Relaxed structures: ZnGeO3

In ZnGeO3, one Zn atom in 8 was replaced by Fe, Te or Pt. All runs used one cell of 40 atoms, in which the atoms and the lattice relaxed.

Fe substituting for Zn in ZnGeO3 (Pnma), 1 in 8, spin-polarized, relaxed in r2SCAN:
40
Lattice="-5.0934 0 -5.0116 5.0743 0 -4.9923 0 -7.3073 0" pbc="T T T"
O 0.283 -1.827 -9.428
O -1.004 -6.861 -8.439
O -1.004 -4.1 -8.439
Fe 0.283 -5.481 -7.617
Ge -2.558 -7.301 -7.502
Ge -2.558 -3.66 -7.502
Zn -0.21 -1.827 -7.478
O -2.872 -5.481 -6.942
O 2.304 -5.481 -6.898
O 0.933 -3.253 -6.607
O 0.933 -0.4 -6.607
O -1.596 -3.221 -5.916
O 3.495 -3.194 -5.916
O 3.495 -0.46 -5.916
O -1.596 -0.433 -5.916
O -0.329 -5.481 -5.572
Ge -0.013 -7.292 -5.01
Zn -2.355 -5.481 -4.998
Ge -0.013 -3.669 -5.01
Ge 5.065 -3.65 -4.998
Zn -2.751 -1.827 -5.032
Zn 2.34 -1.827 -4.983
Ge 5.065 -0.004 -4.998
Zn 2.738 -5.481 -4.948
O 0.301 -1.827 -4.458
O 1.559 -6.871 -4.077
O -3.547 -6.831 -4.052
O -3.547 -4.13 -4.052
O 1.559 -4.09 -4.077
O -0.969 -6.878 -3.421
O -0.969 -4.083 -3.421
O -2.258 -1.827 -3.08
O 2.837 -1.827 -3.046
Zn 0.184 -5.481 -2.526
Ge -2.529 -3.651 -2.494
Zn -0.191 -1.827 -2.5
Ge -2.529 -0.003 -2.494
O 0.966 -3.205 -1.568
O 0.966 -0.449 -1.568
O -0.291 -5.481 -0.573

Fe substituting for Zn in ZnGeO3 (Pnma), 1 in 8, spin-polarized, relaxed in PBEsol:
40
Lattice="-5.0958 0 -5.029 5.0733 0 -5.0064 0 -7.3342 0" pbc="T T T"
O 0.302 -1.834 -9.453
O -0.995 -6.866 -8.454
O -0.995 -4.135 -8.454
Fe 0.285 -5.501 -7.65
Ge -2.559 -7.325 -7.523
Ge -2.559 -3.676 -7.523
Zn -0.208 -1.834 -7.51
O -2.895 -5.501 -6.954
O 2.277 -5.501 -6.911
O 0.918 -3.258 -6.64
O 0.918 -0.409 -6.64
O -1.612 -3.231 -5.921
O 3.483 -3.199 -5.925
O 3.483 -0.468 -5.925
O -1.612 -0.436 -5.921
O -0.34 -5.501 -5.616
Ge -0.012 -7.317 -5.03
Zn -2.352 -5.501 -5.015
Zn 2.735 -5.501 -4.966
Ge -0.012 -3.684 -5.03
Ge 5.064 -3.665 -5.013
Zn -2.752 -1.834 -5.045
Zn 2.343 -1.834 -4.986
Ge 5.064 -0.002 -5.013
O 0.322 -1.834 -4.468
O 1.566 -6.888 -4.095
O -3.552 -6.837 -4.063
O -3.552 -4.164 -4.063
O 1.566 -4.113 -4.095
O -0.965 -6.89 -3.429
O -0.965 -4.111 -3.429
O -2.237 -1.834 -3.097
O 2.866 -1.834 -3.056
Zn 0.184 -5.501 -2.532
Ge -2.53 -3.665 -2.501
Zn -0.19 -1.834 -2.515
Ge -2.53 -0.002 -2.501
O 0.957 -3.209 -1.581
O 0.957 -0.458 -1.581
O -0.313 -5.501 -0.583

Fe substituting for Zn in ZnGeO3 (Pnma), 1 in 8, spin-polarized, relaxed in r2SCAN+rVV10:
40
Lattice="-5.0832 0 -4.9983 5.0648 0 -4.9798 0 -7.286 0" pbc="T T T"
O 0.282 -1.822 -9.401
O -1 -6.84 -8.416
O -1 -4.089 -8.416
Fe 0.285 -5.465 -7.596
Ge -2.553 -7.28 -7.482
Ge -2.553 -3.649 -7.482
Zn -0.215 -1.822 -7.456
O -2.864 -5.465 -6.922
O 2.3 -5.465 -6.879
O 0.93 -3.243 -6.591
O 0.93 -0.4 -6.591
O -1.593 -3.209 -5.901
O 3.487 -3.184 -5.901
O 3.487 -0.459 -5.901
O -1.593 -0.434 -5.901
O -0.328 -5.465 -5.56
Ge -0.012 -7.271 -4.997
Zn -2.346 -5.465 -4.983
Ge -0.012 -3.658 -4.997
Ge 5.056 -3.639 -4.985
Zn -2.751 -1.822 -5.021
Zn 2.332 -1.822 -4.973
Ge 5.056 -0.004 -4.985
Zn 2.738 -5.465 -4.933
O 0.299 -1.822 -4.445
O 1.557 -6.849 -4.067
O 1.557 -4.08 -4.067
O -3.537 -6.812 -4.043
O -3.537 -4.117 -4.043
O -0.966 -6.857 -3.412
O -0.966 -4.072 -3.412
O -2.254 -1.822 -3.073
O 2.83 -1.822 -3.04
Zn 0.189 -5.465 -2.521
Ge -2.523 -3.64 -2.488
Zn -0.195 -1.822 -2.492
Ge -2.523 -0.003 -2.488
O 0.963 -3.195 -1.564
O 0.963 -0.448 -1.564
O -0.289 -5.465 -0.572

Te substituting for Zn in ZnGeO3 (Pnma), 1 in 8, relaxed in r2SCAN:
40
Lattice="-5.1582 -0.2084 -4.6318 5.8321 0.3844 -5.3206 -0.4316 -7.7668 0.1349" pbc="T T T"
O 0.905 -1.636 -9.264
O -0.993 -7.471 -8.097
O -1.287 -4.774 -7.958
Te 0.519 -5.3 -7.376
Zn -0.046 -1.76 -7.443
Ge 2.984 0.018 -7.394
O 2.452 -6.041 -6.658
O 0.689 -3.545 -6.547
O 1.567 -0.732 -6.495
O -3.134 -5.826 -6.415
O 4.5 -0.463 -6.442
O 3.387 -3.236 -6.235
O -1.152 -0.41 -5.938
O -0.135 -5.862 -5.651
O -1.651 -3.426 -5.463
Zn 3.24 -4.993 -5.207
Zn -2.607 -1.618 -5.107
Ge 5.588 0.301 -5.105
Zn 2.502 -1.921 -5.026
Ge -0.018 -7.591 -4.909
Ge -4.984 -3.729 -4.736
Ge 0.018 -3.595 -4.749
Zn -2.727 -6.22 -4.417
O 0.425 -1.795 -4.391
O 1.638 -7.336 -4.15
O 1.644 -4.095 -4.127
O -3.988 -7.596 -3.573
O -3.448 -4.497 -3.602
O -1.065 -7.044 -3.499
O 3.225 -2.029 -3.237
O -0.718 -4.234 -3.117
O -2.256 -1.888 -3.143
Ge 2.484 -7.282 -2.563
Ge -2.297 -3.581 -2.634
Ge 2.579 -3.635 -2.492
Zn 0.084 -1.362 -2.516
Zn -0.057 -5.973 -2.132
O 1.487 -0.233 -1.746
O 1.159 -2.885 -1.587
O -0.764 -6.215 -0.332

Te substituting for Zn in ZnGeO3 (Pnma), 1 in 8, relaxed in PBEsol:
40
Lattice="-5.181 -0.1113 -4.9442 5.3726 0.1737 -5.1376 -0.2054 -7.6004 0.0454" pbc="T T T"
Ge 0.203 0.06 -10.04
O 0.633 -1.642 -9.429
O -1.056 -7.3 -8.377
O -1.356 -4.536 -8.296
Zn -0.167 -1.689 -7.556
Te 0.305 -5.387 -7.52
O -3.149 -5.798 -6.84
O 2.38 -5.819 -6.835
O 0.533 -3.555 -6.679
O 1.275 -0.6 -6.599
O 3.977 -0.59 -6.176
O 3.148 -3.275 -6.077
O -1.365 -0.533 -6.032
O -1.892 -3.478 -5.704
O -0.405 -5.769 -5.606
Zn -2.738 -1.719 -5.152
Zn 2.931 -5.203 -5.07
Zn 2.505 -1.641 -5.089
Ge 0.141 0.005 -5.045
Zn -2.607 -5.696 -4.925
Ge -0.116 -3.672 -4.922
O 0.329 -1.893 -4.486
O 1.589 -7.248 -4.179
O 1.448 -4.245 -4.108
O -3.632 -7.186 -3.978
O -3.647 -4.335 -3.763
O -1.001 -7.191 -3.369
O -1.012 -4.342 -3.386
O -2.196 -1.857 -3.214
O 3.003 -1.906 -3.149
Ge -2.464 -3.557 -2.659
Zn -0.051 -1.564 -2.552
Ge 2.483 -7.444 -2.549
Ge 2.423 -3.647 -2.521
Zn 0.027 -5.738 -2.368
Ge -2.533 -0.086 -2.424
O 0.855 -3.165 -1.722
O 1.258 -0.483 -1.529
O -0.487 -5.916 -0.463
Ge -0.068 -3.474 -0.066

Te substituting for Zn in ZnGeO3 (Pnma), 1 in 8, relaxed in r2SCAN+rVV10:
40
Lattice="-5.1454 -0.1954 -4.652 5.765 0.348 -5.2846 -0.3978 -7.6948 0.1176" pbc="T T T"
Ge 0.404 0.077 -9.732
O 0.891 -1.641 -9.25
O -0.977 -7.404 -8.099
O -1.282 -4.699 -7.98
Te 0.5 -5.277 -7.39
Zn -0.06 -1.763 -7.431
Ge 2.95 0.009 -7.382
O 2.448 -5.982 -6.675
O 0.685 -3.519 -6.557
O 1.522 -0.726 -6.488
O -3.112 -5.769 -6.448
O 4.419 -0.502 -6.374
O 3.359 -3.231 -6.205
O -1.19 -0.408 -5.92
O -0.146 -5.802 -5.639
O -1.665 -3.404 -5.476
Zn 3.194 -4.993 -5.174
Zn -2.637 -1.613 -5.097
Zn 2.499 -1.9 -5.016
Ge -0.013 -7.549 -4.909
Ge 0.007 -3.595 -4.769
Ge -4.998 -3.701 -4.745
Zn -2.673 -6.147 -4.465
O 0.415 -1.79 -4.396
O 1.645 -7.259 -4.158
O 1.629 -4.079 -4.123
O -3.929 -7.512 -3.62
O -3.444 -4.457 -3.621
O -1.058 -7.005 -3.494
O 3.18 -1.985 -3.206
O -0.727 -4.219 -3.137
O -2.218 -1.864 -3.143
Ge 2.482 -7.267 -2.567
Ge -2.296 -3.56 -2.638
Ge 2.549 -3.628 -2.478
Zn 0.046 -1.388 -2.514
Zn -0.037 -5.923 -2.154
O 1.432 -0.245 -1.728
O 1.122 -2.892 -1.588
O -0.73 -6.136 -0.349

Pt substituting for Zn in ZnGeO3 (Pnma), 1 in 8, relaxed in r2SCAN:
40
Lattice="-5.0971 -0.0362 -5.0336 5.1595 -0.0204 -5.096 -0.012 -7.2682 -0.0411" pbc="T T T"
O 0.31 -1.905 -9.555
O -1.097 -6.869 -8.879
O -0.905 -4.161 -8.475
Ge -2.521 -3.68 -7.57
Ge 2.61 -3.705 -7.616
Zn -0.154 -1.931 -7.597
Pt -0.124 -5.786 -7.539
O -2.895 -5.505 -7.045
O 2.53 -5.469 -7.034
O 0.806 -0.221 -6.788
O 1.138 -3.083 -6.601
O 3.503 -0.495 -6.092
O -1.471 -3.191 -6.041
O 3.678 -3.242 -6.043
O -1.609 -0.445 -5.991
O -0.179 -5.38 -5.519
Zn -2.381 -5.53 -5.081
Zn 2.764 -5.502 -5.079
Ge 0.07 -3.599 -5.055
Zn -2.724 -1.894 -5.051
Zn 2.483 -1.934 -5.104
Ge -5.034 -3.727 -5.038
Ge -0.017 -0.03 -5
O 0.323 -1.79 -4.498
O -3.496 -6.976 -4.239
O 1.535 -6.833 -4.159
O -3.408 -4.058 -4.159
O 1.697 -3.997 -4.169
O -1.031 -6.786 -3.553
O -0.865 -3.956 -3.427
O -2.282 -1.826 -3.093
O 2.895 -1.812 -3.134
Ge -2.588 -7.246 -2.601
Zn 0.139 -5.456 -2.58
Ge 2.502 -0.036 -2.555
Zn -0.248 -1.945 -2.506
O 0.906 -0.47 -1.674
O 1.079 -3.157 -1.557
O -0.184 -5.458 -0.625
Ge 0.011 -0.038 -0.092

Pt substituting for Zn in ZnGeO3 (Pnma), 1 in 8, relaxed in PBEsol:
40
Lattice="-5.0598 -0.0319 -5.0376 5.16 -0.0008 -5.1389 -0.0225 -7.3072 -0.0239" pbc="T T T"
O 0.338 -1.843 -9.57
O -1.128 -6.814 -8.749
O -0.756 -4.152 -8.513
Pt 0.181 -5.782 -7.717
Ge -2.45 -3.721 -7.605
Ge 2.627 -3.639 -7.643
Zn -0.158 -1.89 -7.596
O -2.855 -5.536 -7.053
O 2.252 -5.405 -7.08
O 0.905 -0.21 -6.912
O 1.142 -3.042 -6.621
O -1.449 -3.209 -6.065
O 3.662 -3.196 -6.061
O -1.496 -0.525 -6.078
O 3.46 -0.396 -6.034
O -0.395 -5.466 -5.404
Zn 2.758 -5.574 -5.125
Zn -2.395 -5.489 -5.088
Ge 0.064 -3.667 -5.078
Zn -2.711 -1.894 -5.09
Zn 2.433 -1.903 -5.133
Ge -0.072 -7.301 -5.028
Ge -5.02 -3.708 -5.034
O 0.351 -1.805 -4.535
O -3.373 -7.053 -4.329
O 1.506 -6.868 -4.179
O 1.709 -4.076 -4.206
O -3.353 -3.998 -4.199
O -0.985 -6.877 -3.413
O -0.845 -3.958 -3.37
O 2.885 -1.848 -3.177
O -2.213 -1.833 -3.098
Zn 0.172 -5.466 -2.576
Zn -0.161 -1.966 -2.571
Ge -2.529 -0.041 -2.569
Ge 2.493 -0.041 -2.571
O 0.921 -0.507 -1.661
O 1.082 -3.187 -1.567
O -0.282 -5.496 -0.622
Ge 0.006 -0.028 -0.066

Pt substituting for Zn in ZnGeO3 (Pnma), 1 in 8, relaxed in r2SCAN+rVV10:
40
Lattice="-5.0837 -0.0372 -5.0238 5.1414 -0.0219 -5.0815 -0.0116 -7.2495 -0.0428" pbc="T T T"
O 0.307 -1.902 -9.533
O -1.096 -6.857 -8.858
O -0.905 -4.152 -8.457
Ge -2.517 -3.672 -7.554
Ge 2.596 -3.697 -7.596
Zn -0.159 -1.921 -7.579
Pt -0.119 -5.77 -7.524
O -2.886 -5.494 -7.031
O 2.515 -5.458 -7.016
O 0.805 -0.224 -6.774
O 1.125 -3.077 -6.586
O 3.493 -0.5 -6.077
O -1.475 -3.188 -6.024
O 3.657 -3.236 -6.023
O -1.601 -0.45 -5.98
O -0.183 -5.369 -5.5
Zn -2.368 -5.509 -5.071
Zn 2.759 -5.484 -5.067
Zn 2.466 -1.924 -5.091
Ge -5.023 -3.719 -5.028
Ge 0.066 -3.591 -5.042
Zn -2.722 -1.889 -5.043
Ge -0.019 -0.031 -4.987
O 0.324 -1.787 -4.485
O -3.484 -6.955 -4.237
O 1.534 -6.818 -4.156
O -3.402 -4.05 -4.152
O 1.687 -3.993 -4.158
O -1.025 -6.772 -3.541
O -0.868 -3.948 -3.418
O -2.278 -1.822 -3.088
O 2.887 -1.812 -3.127
Ge -2.581 -7.229 -2.598
Zn 0.144 -5.44 -2.577
Zn -0.253 -1.937 -2.499
Ge 2.497 -0.036 -2.55
O 0.906 -0.473 -1.672
O 1.069 -3.152 -1.556
O -0.188 -5.446 -0.626
Ge 0.012 -0.038 -0.096
